Relaxed surfaces of CaIr (R-3m)

Miller indices refer to the conventional cell with roughly a = 4.2 Å, c = 21.9 Å. A slab's termination, or an adsorbate's site, needn't be the most stable one. Unless it was free, the lattice is the bulk crystal's, which may come from another functional.

A (0001) slab (4 Ca and 4 Ir atoms, net moment 3.1 μB), relaxed in r2SCAN+rVV10:
8
Lattice="4.2816 0 0 -2.1408 3.708 0 0 0 25.8389" pbc="T T F"
Ca 0 0 7.541
Ir 2.141 1.236 9.283
Ir 0 2.472 9.293
Ca 0 0 11.116
Ca 0 2.472 14.723
Ir 0 0 16.545
Ir 2.141 1.236 16.556
Ca 0 2.472 18.298

A (0001) slab (4 Ca and 4 Ir atoms, net moment 3.1 μB), relaxed in r2SCAN:
8
Lattice="4.2816 0 0 -2.1408 3.708 0 0 0 25.8383" pbc="T T F"
Ca 0 0 7.466
Ir 2.141 1.236 9.211
Ir 0 2.472 9.219
Ca 0 0 11.05
Ca 0 2.472 14.789
Ir 0 0 16.619
Ir 2.141 1.236 16.628
Ca 0 2.472 18.372

A (0001) slab with H added as an adsorbate (12 Ca, 1 H and 12 Ir atoms, net moment 8.1 μB), relaxed in r2SCAN with the first 12 atoms held:
25
Lattice="0 7.416 0 -6.4224 3.708 0 0 0 25.8383" pbc="T T F"
Ca 0 0 6.216
Ca -2.141 3.708 6.216
Ca -4.282 7.416 6.216
Ir -2.141 1.236 7.961
Ir -4.282 2.472 7.969
Ir 0 2.472 7.969
Ir -4.282 4.944 7.961
Ir 0 4.944 7.961
Ir -2.141 6.18 7.969
Ca 0 0 9.8
Ca -2.141 3.708 9.8
Ca -4.282 7.416 9.8
Ca -4.191 2.474 13.603
Ca 0 2.631 13.603
Ca -2.231 6.182 13.603
Ir 0 0.055 15.061
Ir -2.149 1.296 15.409
Ir -4.273 5.004 15.409
Ir 0 4.99 15.409
Ir -2.141 3.764 15.613
Ir -4.282 7.471 15.613
Ca 0 2.232 17.214
Ca -4.538 2.676 17.214
Ca -1.885 6.384 17.214
H 0 0.056 18.443

A (0001) slab with CO added as an adsorbate (1 C, 12 Ca, 12 Ir and 1 O atoms, net moment 6.4 μB), relaxed in r2SCAN with the first 12 atoms held:
26
Lattice="0 7.416 0 -6.4224 3.708 0 0 0 25.8383" pbc="T T F"
Ca 0 0 6.216
Ca -2.141 3.708 6.216
Ca -4.282 7.416 6.216
Ir -2.141 1.236 7.961
Ir -4.282 2.472 7.969
Ir 0 2.472 7.969
Ir -4.282 4.944 7.961
Ir 0 4.944 7.961
Ir -2.141 6.18 7.969
Ca 0 0 9.8
Ca -2.141 3.708 9.8
Ca -4.282 7.416 9.8
Ca 0 2.39 13.6
Ca -4.346 2.522 13.576
Ca -2.076 6.23 13.576
Ir -2.147 3.725 15.292
Ir -4.276 7.433 15.292
Ir -2.154 1.257 15.421
Ir 0 4.932 15.433
Ir -4.268 4.965 15.421
Ir 0 0.026 16.009
Ca 0 2.723 17.248
Ca -2.302 6.081 17.184
Ca -4.12 9.789 17.184
C 0 0.186 17.808
O 0 0.874 18.831

A (0001) slab with CO added as an adsorbate (1 C, 12 Ca, 12 Ir and 1 O atoms, net moment 6.4 μB), relaxed in r2SCAN with the first 12 atoms held:
26
Lattice="0 7.416 0 -6.4224 3.708 0 0 0 25.8383" pbc="T T F"
Ca 0 0 6.216
Ca -2.141 3.708 6.216
Ca -4.282 7.416 6.216
Ir -2.141 1.236 7.961
Ir -4.282 2.472 7.969
Ir 0 2.472 7.969
Ir -4.282 4.944 7.961
Ir 0 4.944 7.961
Ir -2.141 6.18 7.969
Ca 0 0 9.8
Ca -2.141 3.708 9.8
Ca -4.282 7.416 9.8
Ca -4.226 2.44 13.61
Ca -0.055 2.44 13.61
Ca -2.141 6.244 13.61
Ir -4.282 4.944 15.324
Ir 0 4.944 15.324
Ir -6.415 3.704 15.463
Ir -2.141 3.716 15.463
Ir -4.289 7.412 15.463
Ir -2.141 1.236 16.074
Ca -4.494 2.594 17.242
Ca -2.141 5.935 17.242
Ca -6.21 6.302 17.242
C -2.141 1.236 17.841
O -2.141 1.236 19.047

A (0001) slab with CO added as an adsorbate (1 C, 12 Ca, 12 Ir and 1 O atoms, net moment 6.3 μB), relaxed in r2SCAN with the first 12 atoms held:
26
Lattice="0 7.416 0 -6.4224 3.708 0 0 0 25.8383" pbc="T T F"
Ca 0 0 6.216
Ca -2.141 3.708 6.216
Ca -4.282 7.416 6.216
Ir -2.141 1.236 7.961
Ir -4.282 2.472 7.969
Ir 0 2.472 7.969
Ir -4.282 4.944 7.961
Ir 0 4.944 7.961
Ir -2.141 6.18 7.969
Ca 0 0 9.8
Ca -2.141 3.708 9.8
Ca -4.282 7.416 9.8
Ca -0.084 2.449 13.613
Ca -4.243 2.455 13.591
Ca -2.158 6.26 13.592
Ir -4.291 4.957 15.319
Ir -0.015 4.969 15.319
Ir -0.006 0.011 15.426
Ir -2.157 3.736 15.424
Ir -4.316 7.422 15.445
Ir -2.144 1.261 16.024
Ca -2.17 5.998 17.196
Ca -4.477 9.994 17.196
Ca -6.231 6.318 17.261
C -2.007 1.34 17.821
O -1.418 1.684 18.849

A (0001) slab (12 Ca and 12 Ir atoms, net moment 8.1 μB), relaxed in r2SCAN with the first 12 atoms held:
24
Lattice="0 7.416 0 -6.4224 3.708 0 0 0 25.8383" pbc="T T F"
Ca 0 0 6.216
Ca -2.141 3.708 6.216
Ca -4.282 7.416 6.216
Ir -2.141 1.236 7.961
Ir -4.282 2.472 7.969
Ir 0 2.472 7.969
Ir -4.282 4.944 7.961
Ir 0 4.944 7.961
Ir -2.141 6.18 7.969
Ca 0 0 9.8
Ca -2.141 3.708 9.8
Ca -4.282 7.416 9.8
Ca 0 2.45 13.634
Ca -4.309 2.498 13.633
Ca -2.113 6.206 13.633
Ir -2.141 3.719 15.431
Ir -4.281 7.427 15.431
Ir -2.139 1.246 15.474
Ir -4.283 4.954 15.474
Ir 0 4.955 15.473
Ir 0 0.011 15.552
Ca -4.256 2.468 17.217
Ca 0 2.516 17.217
Ca -2.166 6.176 17.217
